Relaxed structures from a DFT study of As on Al's site in Al7BN8 (Cm)

They can include metastable forms and reference structures, such as a clean host or a free molecule. Learned potentials proposed many of the starting structures, and made any amorphous part.

A periodic cell (Al41AsB6N48, charge -1, atomic moments summing to 0.6 μB), relaxed in r2SCAN:
96
Lattice="9.7657 0 0.0055 4.8829 -9.1373 0.0027 -0.0177 0 -10.5579" pbc="T T T"
Al 14.615 -9.127 -10.454
Al 4.998 -6.101 -10.525
Al 9.76 -6.099 -10.548
N 12.889 -6.115 -10.526
N 7.994 -3.022 -10.527
Al 9.87 -3.033 -10.527
N 2.984 -0.019 -10.425
N 12.822 -9.133 -10.219
Al 2.477 -4.614 -9.659
N 5.483 -4.537 -9.652
Al 7.363 -4.529 -9.655
N 5.52 -7.601 -9.599
Al 7.377 -7.612 -9.581
Al 12.211 -7.579 -9.554
N 10.365 -4.575 -9.649
Al 2.444 -1.545 -9.583
N 10.369 -1.531 -9.593
N 10.352 -7.464 -9.512
N 5.469 -1.621 -9.538
Al 7.381 -1.553 -9.549
Al 4.942 -4.578 -7.872
Al 9.829 -4.559 -7.87
Al 4.927 -7.588 -7.847
Al 9.816 -7.605 -7.802
N 3.029 -4.676 -7.816
N 7.912 -4.464 -7.808
Al 4.921 -1.514 -7.788
Al 9.808 -1.545 -7.833
N 3.019 -1.407 -7.759
N 7.903 -7.74 -7.741
N 12.785 -7.425 -7.718
N 7.897 -1.714 -7.718
N 5.68 -9.134 -7.009
B 7.32 -9.131 -6.98
N 10.422 -9.133 -6.983
Al 12.26 -9.133 -7
N 5.53 -6.078 -6.986
Al 7.365 -6.084 -6.962
B 12.22 -6.085 -6.975
N 10.583 -6.049 -6.993
Al 2.478 -3.062 -6.97
N 5.692 -3.069 -7.007
B 7.334 -3.055 -6.976
N 10.408 -3.055 -6.978
N 12.755 -6.062 -5.391
N 7.86 -3.076 -5.389
N 2.983 -0.007 -5.395
Al 5.003 -9.136 -5.253
Al 4.884 -6.101 -5.268
Al 9.869 -6.034 -5.277
N 3.118 -3.068 -5.252
Al 4.986 -3.09 -5.267
Al 9.757 -3.04 -5.262
Al 4.882 -0.004 -5.272
N 8.005 -0.003 -5.27
N 8.001 -6.078 -5.237
N 10.356 -7.575 -4.451
N 5.532 -7.598 -4.364
Al 7.402 -7.595 -4.366
Al 12.236 -7.618 -4.437
Al 2.505 -1.56 -4.38
N 5.453 -1.553 -4.41
Al 7.334 -1.515 -4.427
N 10.4 -1.54 -4.369
N 5.494 -4.611 -4.343
Al 7.37 -4.601 -4.34
Al 2.489 -4.541 -4.347
N 10.375 -4.527 -4.332
Al 9.858 -7.581 -2.656
N 12.904 -7.706 -2.635
Al 5.023 -7.627 -2.582
Al 4.964 -4.563 -2.571
Al 9.848 -4.586 -2.558
Al 4.941 -1.524 -2.566
Al 9.898 -1.51 -2.584
N 8.011 -1.418 -2.631
N 7.942 -7.528 -2.504
N 7.935 -4.695 -2.5
N 3.046 -4.46 -2.507
N 3.001 -1.669 -2.533
N 10.849 -9.113 -2.367
B 12.239 -9.125 -2.366
N 5.729 -6.09 -1.726
B 7.35 -6.078 -1.681
N 10.445 -6.115 -1.72
Al 12.289 -6.137 -1.698
B 2.454 -3.054 -1.712
N 5.575 -3.051 -1.737
N 10.591 -3.051 -1.724
Al 7.407 -3.007 -1.708
N 0.647 -0.001 -1.665
Al 2.493 -0.03 -1.663
As 4.898 -0.244 -0.17
N 7.88 -6.086 -0.119
N 2.983 -3.055 -0.12
Al 4.873 -3.039 -0.031

A periodic cell (Al41AsB6N48, charge +1, atomic moments summing to 0.7 μB), relaxed in r2SCAN:
96
Lattice="9.7657 0 0.0055 4.8829 -9.1373 0.0027 -0.0177 0 -10.5579" pbc="T T T"
Al 4.992 -6.092 -10.541
N 12.881 -6.1 -10.532
N 7.999 -3.052 -10.535
Al 9.876 -3.062 -10.537
N 3.037 -0.01 -10.461
N 5.455 -7.64 -9.629
Al 7.316 -7.613 -9.596
N 10.357 -7.611 -9.605
Al 12.288 -7.598 -9.641
Al 2.48 -4.615 -9.643
N 10.364 -4.614 -9.636
N 5.481 -4.539 -9.64
Al 7.363 -4.537 -9.64
Al 7.403 -1.554 -9.645
Al 2.434 -1.542 -9.598
N 5.471 -1.533 -9.615
N 10.337 -1.511 -9.626
Al 4.939 -4.589 -7.861
Al 9.824 -4.562 -7.856
N 7.904 -7.742 -7.785
Al 4.936 -7.609 -7.842
Al 9.808 -7.63 -7.803
N 12.788 -7.5 -7.798
N 3.025 -4.706 -7.803
N 7.91 -4.449 -7.801
N 7.903 -1.657 -7.802
Al 4.926 -1.522 -7.809
Al 9.818 -1.542 -7.838
N 3.023 -1.413 -7.788
N 5.533 -6.095 -6.996
Al 7.371 -6.087 -6.968
N 10.583 -6.093 -7.024
B 12.214 -6.096 -6.994
Al 2.488 -3.067 -6.972
N 5.699 -3.057 -7.028
B 7.332 -3.061 -6.998
N 10.416 -3.055 -6.992
N 0.815 -0.006 -7.016
B 2.437 -0.008 -6.984
N 5.534 -0.008 -6.994
Al 7.375 -0.01 -6.979
N 12.748 -6.095 -5.404
N 7.865 -3.061 -5.406
N 2.983 -0.009 -5.401
Al 4.881 -6.101 -5.277
N 8.024 -6.096 -5.252
Al 9.898 -6.084 -5.265
N 3.141 -3.059 -5.254
Al 5.016 -3.069 -5.269
Al 9.764 -3.052 -5.272
Al 0.134 -0.007 -5.254
Al 4.882 -0.009 -5.275
N 8.023 -0.008 -5.261
N 5.511 -7.596 -4.36
Al 7.385 -7.59 -4.371
N 10.387 -7.634 -4.388
Al 12.27 -7.65 -4.379
N 5.499 -4.604 -4.355
Al 7.38 -4.61 -4.364
Al 2.498 -4.546 -4.366
N 10.383 -4.548 -4.352
Al 2.503 -1.565 -4.374
N 10.394 -1.556 -4.358
N 5.506 -1.52 -4.391
Al 7.389 -1.504 -4.381
Al 4.985 -7.627 -2.584
Al 9.848 -7.588 -2.625
Al 4.967 -4.565 -2.579
Al 9.85 -4.588 -2.576
Al 4.965 -1.567 -2.629
Al 9.87 -1.526 -2.582
N 12.848 -7.737 -2.54
N 7.937 -7.509 -2.51
N 7.93 -4.708 -2.512
N 3.048 -4.447 -2.516
N 3.055 -1.647 -2.513
N 7.968 -1.419 -2.542
N 5.839 -0.009 -1.977
B 7.409 -0.011 -1.811
N 5.721 -6.093 -1.732
B 7.343 -6.093 -1.715
N 10.436 -6.112 -1.712
Al 12.281 -6.106 -1.708
B 2.459 -3.062 -1.718
N 10.604 -3.058 -1.728
N 5.553 -3.041 -1.714
Al 7.398 -3.05 -1.709
N 0.673 -0.007 -1.71
Al 2.501 -0.009 -1.708
N 7.863 -6.107 -0.106
N 2.981 -3.047 -0.11
N 7.859 -0.008 -0.131
Al 9.751 -6.083 -0.012
Al 4.868 -3.069 -0.015
As 4.958 -0.002 0
Al 9.761 -0.007 0.002

A periodic cell (Al41AsB6N48, charge +2), relaxed in r2SCAN:
96
Lattice="9.7657 0 0.0055 4.8829 -9.1373 0.0027 -0.0177 0 -10.5579" pbc="T T T"
N 7.985 -9.072 -10.477
Al 9.947 -9.13 -10.529
N 12.907 -6.097 -10.52
Al 4.857 -3.044 -10.545
N 8.006 -3.045 -10.53
Al 9.882 -3.049 -10.521
As 7.4 -7.558 -9.676
N 10.42 -7.587 -9.66
N 5.571 -7.633 -9.63
Al 12.278 -7.591 -9.638
Al 2.484 -4.609 -9.624
N 10.363 -4.596 -9.618
N 5.495 -4.546 -9.624
Al 7.363 -4.489 -9.604
Al 7.35 -1.558 -9.632
Al 2.459 -1.511 -9.587
N 5.451 -1.542 -9.617
N 10.362 -1.491 -9.605
N 8.032 -7.362 -8.062
Al 9.898 -7.566 -7.892
Al 4.981 -7.631 -7.794
N 12.84 -7.526 -7.805
N 3.038 -4.719 -7.786
Al 4.944 -4.583 -7.843
Al 9.822 -4.56 -7.837
N 7.903 -4.36 -7.779
N 7.88 -1.64 -7.788
Al 9.777 -1.578 -7.841
Al 4.94 -1.509 -7.827
N 2.989 -1.424 -7.723
N 10.384 -9.104 -7.006
N 5.545 -6.099 -6.986
N 10.617 -6.079 -7.005
B 12.228 -6.077 -6.967
Al 7.374 -5.983 -6.996
N 10.411 -3.058 -6.97
N 5.679 -3.041 -7.002
B 7.321 -3.032 -6.988
N 0.831 -0.075 -6.968
Al 7.356 0 -6.974
Al 2.478 -3.126 -6.938
B 2.308 -0.404 -6.765
N 12.742 -6.108 -5.385
N 7.846 -3.052 -5.383
N 2.943 -0.08 -5.401
Al 4.872 -6.103 -5.265
N 8.015 -6.117 -5.284
Al 9.895 -6.105 -5.257
Al 9.742 -3.063 -5.252
Al 4.869 -0.017 -5.283
N 3.122 -3.075 -5.222
Al 5.002 -3.062 -5.241
Al 0.081 -0.027 -5.207
N 7.988 -0.017 -5.247
N 10.35 -7.658 -4.357
Al 12.236 -7.662 -4.36
N 5.483 -7.61 -4.354
Al 7.354 -7.6 -4.396
Al 7.373 -4.618 -4.37
N 5.472 -1.506 -4.35
Al 7.353 -1.507 -4.354
Al 2.482 -4.565 -4.34
N 5.493 -4.611 -4.349
N 10.367 -4.562 -4.343
Al 2.477 -1.619 -4.297
N 10.367 -1.569 -4.324
Al 4.939 -7.637 -2.579
Al 9.834 -7.611 -2.58
Al 4.949 -4.556 -2.577
Al 9.838 -4.589 -2.569
Al 4.959 -1.543 -2.567
Al 9.821 -1.526 -2.554
N 12.792 -7.755 -2.513
N 7.906 -7.496 -2.532
N 7.912 -4.725 -2.515
N 3.032 -4.447 -2.494
N 3.038 -1.651 -2.469
N 7.909 -1.403 -2.507
B 7.317 -6.1 -1.806
Al 7.37 -9.136 -1.724
N 5.705 -6.104 -1.74
N 10.427 -6.101 -1.714
Al 12.268 -6.104 -1.693
B 2.444 -3.059 -1.694
N 5.537 -3.054 -1.699
Al 7.374 -3.059 -1.697
N 10.585 -3.053 -1.714
N 0.659 -0.003 -1.701
N 5.699 -0.005 -1.733
B 7.34 -0.009 -1.728
N 7.877 -6.102 -0.147
N 2.975 -3.031 -0.081
N 7.874 -0.006 -0.106
Al 5.009 -6.051 0.003
Al 9.832 -6.088 0.006
Al 9.753 -0.038 -0.003

A periodic cell (Al41AsB6N48, charge -1, atomic moments summing to 0.6 μB), relaxed in r2SCAN:
96
Lattice="9.7657 0 0.0055 4.8829 -9.1373 0.0027 -0.0177 0 -10.5579" pbc="T T T"
Al 4.871 -3.055 -10.553
Al 9.968 -9.106 -10.512
Al 4.924 -6.101 -10.541
Al 9.884 -3.046 -10.542
N 8.035 -9.051 -10.434
N 5.496 -4.573 -9.662
Al 7.379 -4.568 -9.735
Al 7.346 -1.56 -9.658
N 4.975 -7.673 -9.635
N 10.473 -7.573 -9.636
Al 12.421 -7.572 -9.645
Al 2.454 -4.575 -9.639
N 10.342 -4.595 -9.642
N 5.466 -1.555 -9.63
Al 2.485 -1.464 -9.584
N 10.38 -1.496 -9.633
As 7.549 -7.509 -9.339
Al 4.963 -4.612 -7.878
Al 9.818 -4.571 -7.867
Al 9.833 -1.542 -7.857
Al 9.92 -7.653 -7.848
Al 4.898 -7.637 -7.829
N 3.039 -4.711 -7.801
N 7.909 -4.465 -7.845
N 7.918 -1.638 -7.842
Al 4.946 -1.538 -7.847
N 12.748 -7.487 -7.714
N 3.036 -1.435 -7.75
N 8.015 -7.921 -7.512
N 5.555 -6.126 -7.004
Al 7.398 -6.113 -6.976
N 10.575 -6.094 -7.005
B 12.21 -6.128 -6.976
Al 2.494 -3.083 -6.964
N 5.696 -3.071 -7.038
N 10.42 -3.06 -7.001
B 7.342 -3.05 -7.043
N 5.557 -0.05 -6.969
N 0.821 -0.026 -6.987
Al 7.383 -0.029 -6.962
B 2.476 -0.077 -6.88
N 7.855 -3.024 -5.533
N 12.762 -6.113 -5.389
Al 4.889 -6.114 -5.282
Al 9.897 -6.093 -5.251
Al 5.018 -3.058 -5.269
Al 9.752 -3.078 -5.278
N 2.972 -0.06 -5.299
Al 4.876 -0.031 -5.259
N 8.015 -6.088 -5.237
N 3.147 -3.047 -5.242
Al 0.121 -0.031 -5.243
N 8.016 -0.019 -5.238
N 10.361 -7.653 -4.361
Al 12.25 -7.658 -4.362
N 5.49 -7.612 -4.353
Al 7.363 -7.592 -4.356
Al 2.542 -4.555 -4.37
N 5.508 -4.61 -4.377
N 10.46 -4.56 -4.405
Al 7.394 -4.52 -4.449
Al 7.394 -1.53 -4.361
Al 2.481 -1.594 -4.305
N 10.362 -1.582 -4.335
N 5.51 -1.528 -4.346
N 8.109 -4.135 -2.864
Al 4.909 -7.663 -2.588
Al 9.824 -7.581 -2.583
Al 5.012 -4.562 -2.583
Al 9.86 -4.493 -2.641
Al 4.963 -1.534 -2.569
Al 9.806 -1.536 -2.566
N 12.783 -7.704 -2.525
N 7.883 -7.527 -2.504
N 3.087 -4.422 -2.524
N 3.053 -1.637 -2.462
N 7.894 -1.277 -2.51
N 10.416 -6.049 -1.782
N 10.547 -9.115 -1.746
B 12.201 -9.128 -1.731
N 5.696 -6.157 -1.74
Al 12.248 -6.05 -1.732
B 2.478 -3.017 -1.686
N 5.56 -3.042 -1.705
N 10.648 -3.024 -1.716
Al 7.408 -2.946 -1.74
N 0.652 -0.017 -1.706
B 7.227 -6.399 -1.606
Al 2.487 -0.011 -1.641
N 7.933 -5.877 -0.478
N 7.794 -0.039 -0.168
N 2.998 -3.004 -0.085
Al 9.777 -6.099 -0.04
N 12.845 -6.011 -0.016
N 8.028 -3.018 0.003
Al 9.687 -0.048 -0.013

A periodic cell (Al41AsB6N48, charge -1, atomic moments summing to 0.6 μB), relaxed in r2SCAN:
96
Lattice="9.7657 0 0.0055 4.8829 -9.1373 0.0027 -0.0177 0 -10.5579" pbc="T T T"
Al 9.983 -9.106 -10.508
N 8.046 -9.015 -10.456
Al 4.934 -6.108 -10.544
Al 4.861 -3.064 -10.549
N 8.005 -3.052 -10.54
Al 9.879 -3.049 -10.526
Al 7.392 -4.579 -9.678
N 4.821 -7.688 -9.629
N 10.51 -7.589 -9.619
Al 12.487 -7.579 -9.636
Al 2.463 -4.569 -9.632
N 5.503 -4.577 -9.649
N 10.357 -4.585 -9.62
N 5.46 -1.566 -9.626
Al 7.339 -1.586 -9.648
N 10.378 -1.493 -9.637
Al 2.491 -1.436 -9.602
As 7.524 -7.388 -9.499
Al 4.957 -4.616 -7.87
Al 9.836 -1.534 -7.856
Al 9.907 -7.662 -7.847
Al 4.886 -7.633 -7.827
N 3.038 -4.699 -7.795
Al 9.823 -4.569 -7.848
N 7.911 -4.451 -7.796
N 7.92 -1.653 -7.816
Al 4.947 -1.543 -7.841
N 3.038 -1.433 -7.766
N 12.737 -7.477 -7.672
N 8.027 -7.909 -7.534
Al 7.396 -6.151 -6.995
N 5.549 -6.128 -7
N 10.569 -6.091 -6.994
B 12.195 -6.138 -6.962
Al 2.495 -3.071 -6.97
N 5.702 -3.079 -7.017
B 7.336 -3.085 -7.006
N 10.418 -3.051 -6.99
N 5.559 -0.059 -6.966
N 0.823 -0.017 -6.996
Al 7.381 -0.027 -6.955
B 2.491 -0.048 -6.912
N 12.743 -6.097 -5.363
N 7.859 -3.053 -5.424
Al 4.877 -6.111 -5.28
N 8.008 -6.103 -5.252
Al 4.999 -3.062 -5.26
Al 9.759 -3.056 -5.277
N 2.976 -0.058 -5.311
Al 4.872 -0.026 -5.264
Al 9.881 -6.104 -5.25
N 3.125 -3.053 -5.238
Al 0.129 -0.021 -5.247
N 8.021 -0.026 -5.23
N 10.381 -7.656 -4.365
Al 12.263 -7.661 -4.356
N 5.492 -7.605 -4.352
Al 7.372 -7.602 -4.367
N 5.485 -4.608 -4.365
Al 7.363 -4.599 -4.409
N 10.378 -4.551 -4.361
Al 2.49 -4.545 -4.36
Al 7.37 -1.517 -4.366
Al 2.485 -1.582 -4.313
N 10.372 -1.57 -4.335
N 5.491 -1.527 -4.342
Al 4.951 -7.625 -2.571
Al 9.836 -7.604 -2.592
N 7.924 -7.486 -2.55
Al 4.955 -4.563 -2.579
N 7.917 -4.647 -2.606
Al 9.829 -4.577 -2.586
Al 4.941 -1.544 -2.565
Al 9.831 -1.516 -2.566
N 12.806 -7.74 -2.521
N 3.042 -4.415 -2.529
N 3.027 -1.629 -2.464
N 7.913 -1.414 -2.534
N 10.439 -6.093 -1.757
B 7.375 -6.047 -1.794
N 5.676 -0.006 -1.755
Al 7.384 -9.08 -1.661
N 5.706 -6.093 -1.74
Al 12.263 -6.076 -1.727
N 5.54 -3.053 -1.708
Al 7.382 -3.054 -1.712
B 2.455 -3.026 -1.697
N 10.586 -3.046 -1.724
N 0.661 -0.002 -1.702
B 7.31 -0.045 -1.716
N 7.984 -5.948 -0.382
N 7.782 -0.093 -0.192
N 2.98 -2.995 -0.1
Al 9.842 -6.111 -0.003
N 12.843 -5.993 -0.021
Al 9.672 -0.056 -0.018

A periodic cell (Al41AsB6N48, charge -4), relaxed in r2SCAN:
96
Lattice="9.7657 0 0.0055 4.8829 -9.1373 0.0027 -0.0177 0 -10.5579" pbc="T T T"
Al 9.704 -6.181 -10.457
Al 5.007 -6.1 -10.458
Al 9.883 -3.067 -10.495
Al 4.841 -3.018 -10.513
N 8.019 -2.991 -10.472
Al 5.113 -0.014 -10.526
Al 2.537 -1.474 -9.661
N 4.822 -7.694 -9.584
N 10.635 -7.66 -9.625
Al 12.555 -7.601 -9.627
Al 2.462 -4.614 -9.63
N 10.366 -4.599 -9.598
N 5.473 -4.51 -9.598
N 5.551 -1.578 -9.578
Al 7.393 -1.528 -9.6
N 10.413 -1.508 -9.617
Al 7.38 -4.531 -9.536
As 7.643 -7.017 -9.38
Al 9.834 -7.616 -7.917
Al 4.939 -7.593 -7.801
N 3.037 -4.695 -7.779
Al 4.955 -4.559 -7.829
Al 9.792 -4.56 -7.842
N 7.955 -1.552 -7.766
N 3.051 -1.454 -7.801
Al 4.954 -1.496 -7.839
Al 9.865 -1.506 -7.84
N 7.901 -4.248 -7.675
N 12.783 -7.429 -7.63
N 8.004 -7.873 -7.437
Al 7.41 -6.077 -7.076
N 5.548 -6.066 -6.959
N 10.577 -6.07 -6.985
B 12.208 -6.111 -6.959
Al 2.494 -3.061 -6.988
N 5.69 -3.009 -6.965
N 10.419 -3.038 -6.966
N 0.824 0 -6.974
N 5.556 -0.003 -6.967
Al 12.26 -9.086 -6.93
B 7.356 -2.983 -6.945
B 2.498 -0.014 -6.917
N 7.854 -2.982 -5.364
N 2.975 -0.104 -5.378
Al 9.751 -9.122 -5.262
Al 4.887 -6.077 -5.256
N 7.999 -6.063 -5.253
Al 9.872 -6.097 -5.25
N 12.76 -6.066 -5.336
Al 9.751 -3.041 -5.254
Al 5.016 -9.136 -5.229
N 12.911 -9.13 -5.199
N 3.109 -3.07 -5.25
Al 4.977 -3.018 -5.235
Al 7.419 -7.645 -4.42
N 10.441 -7.626 -4.379
Al 7.342 -4.56 -4.428
N 5.524 -7.578 -4.35
Al 12.3 -7.621 -4.328
N 5.468 -4.564 -4.339
Al 2.466 -4.545 -4.343
N 10.351 -4.544 -4.323
Al 2.485 -1.59 -4.334
N 10.373 -1.552 -4.33
N 5.476 -1.487 -4.314
Al 7.359 -1.468 -4.321
N 8.081 -7.918 -2.77
Al 9.86 -7.682 -2.597
Al 4.898 -4.506 -2.562
N 7.861 -4.525 -2.633
N 12.887 -7.703 -2.512
Al 5.047 -7.592 -2.547
Al 9.788 -4.616 -2.527
N 3.007 -4.472 -2.52
N 2.994 -1.798 -2.535
Al 4.9 -1.505 -2.523
Al 9.866 -1.515 -2.547
N 7.96 -1.392 -2.521
N 5.804 -0.024 -1.757
N 5.593 -9.135 -1.697
N 10.396 -6.149 -1.708
Al 12.238 -6.116 -1.682
N 5.727 -5.987 -1.714
B 2.451 -3.082 -1.709
N 10.56 -3.075 -1.708
N 5.534 -3.019 -1.679
Al 2.571 -0.086 -1.704
B 7.375 -0.059 -1.688
B 7.217 -5.538 -1.641
Al 7.384 -2.958 -1.64
N 7.957 -5.592 -0.461
N 7.887 -0.101 -0.197
N 2.966 -3.102 -0.107
N 3.374 -0.296 -0.144
N 12.897 -6.014 -0.009
Al 9.767 -0.043 0.005

A periodic cell (Al41AsB6N48, charge -4), relaxed in r2SCAN:
96
Lattice="9.7657 0 0.0055 4.8829 -9.1373 0.0027 -0.0177 0 -10.5579" pbc="T T T"
Al 9.755 -6.161 -10.474
Al 5.008 -6.111 -10.496
Al 9.872 -3.076 -10.523
Al 4.85 -3.03 -10.535
N 8.011 -3.002 -10.504
Al 5.09 -0.011 -10.543
Al 12.543 -7.602 -9.651
Al 2.516 -1.479 -9.731
N 10.395 -1.513 -9.655
N 4.813 -7.708 -9.614
N 10.625 -7.663 -9.642
Al 2.466 -4.608 -9.634
N 10.37 -4.59 -9.604
N 5.471 -4.522 -9.623
Al 7.374 -4.538 -9.591
N 5.522 -1.574 -9.592
Al 7.367 -1.536 -9.641
As 7.654 -6.996 -9.423
Al 9.779 -7.616 -7.939
Al 9.77 -4.568 -7.856
Al 9.816 -1.532 -7.888
Al 4.912 -7.576 -7.836
N 3.034 -4.667 -7.791
Al 4.954 -4.555 -7.85
Al 4.948 -1.471 -7.842
N 7.925 -1.541 -7.804
N 3.004 -1.401 -7.838
N 12.768 -7.423 -7.653
N 7.882 -4.249 -7.711
N 7.965 -7.94 -7.345
B 2.371 -0.028 -7.303
Al 7.394 -6.095 -7.093
N 0.822 -0.019 -7.054
N 5.533 -6.068 -6.98
N 10.562 -6.075 -7.001
B 12.193 -6.113 -6.967
Al 2.478 -3.04 -6.991
N 5.672 -3.002 -6.989
B 7.343 -2.99 -6.973
N 10.408 -3.034 -6.997
N 10.409 -9.125 -6.941
Al 12.238 -9.078 -6.942
N 12.756 -6.061 -5.356
N 7.866 -2.981 -5.402
Al 5.076 -9.129 -5.256
Al 4.885 -6.068 -5.274
Al 9.874 -6.084 -5.262
N 8.005 -6.041 -5.279
N 3.119 -3.034 -5.261
Al 9.758 -3.039 -5.278
Al 9.738 -9.116 -5.202
N 12.941 -9.117 -5.228
Al 4.994 -3.009 -5.242
N 3.083 -0.023 -4.859
N 5.511 -7.56 -4.361
N 5.486 -4.564 -4.357
Al 2.494 -4.529 -4.358
Al 7.367 -4.545 -4.432
N 10.385 -4.531 -4.355
N 10.427 -7.596 -4.344
Al 12.293 -7.62 -4.344
Al 7.409 -7.538 -4.319
Al 2.495 -1.587 -4.27
N 10.375 -1.558 -4.349
N 5.536 -1.506 -4.324
Al 7.396 -1.469 -4.35
N 7.922 -4.586 -2.651
Al 4.988 -7.604 -2.57
Al 9.846 -7.591 -2.571
Al 4.96 -4.551 -2.56
Al 9.822 -4.592 -2.565
Al 4.925 -1.532 -2.553
Al 9.857 -1.52 -2.569
N 12.851 -7.724 -2.524
N 7.932 -7.393 -2.495
N 3.049 -4.459 -2.538
N 3.014 -1.766 -2.492
N 7.95 -1.411 -2.534
B 7.389 -5.993 -1.769
N 5.744 -0.003 -1.786
N 5.584 -9.133 -1.735
Al 7.437 -9.117 -1.712
N 5.713 -6.07 -1.727
N 10.446 -6.096 -1.706
Al 12.272 -6.093 -1.7
B 2.472 -3.056 -1.696
N 10.579 -3.063 -1.722
N 5.551 -3.039 -1.692
Al 7.4 -3.043 -1.683
B 7.351 -0.05 -1.727
N 7.988 -5.676 -0.437
N 3.345 -0.261 -0.165
N 7.858 -0.101 -0.231
N 2.974 -3.099 -0.111
N 12.895 -6.009 -0.015
Al 9.743 -0.05 -0.035
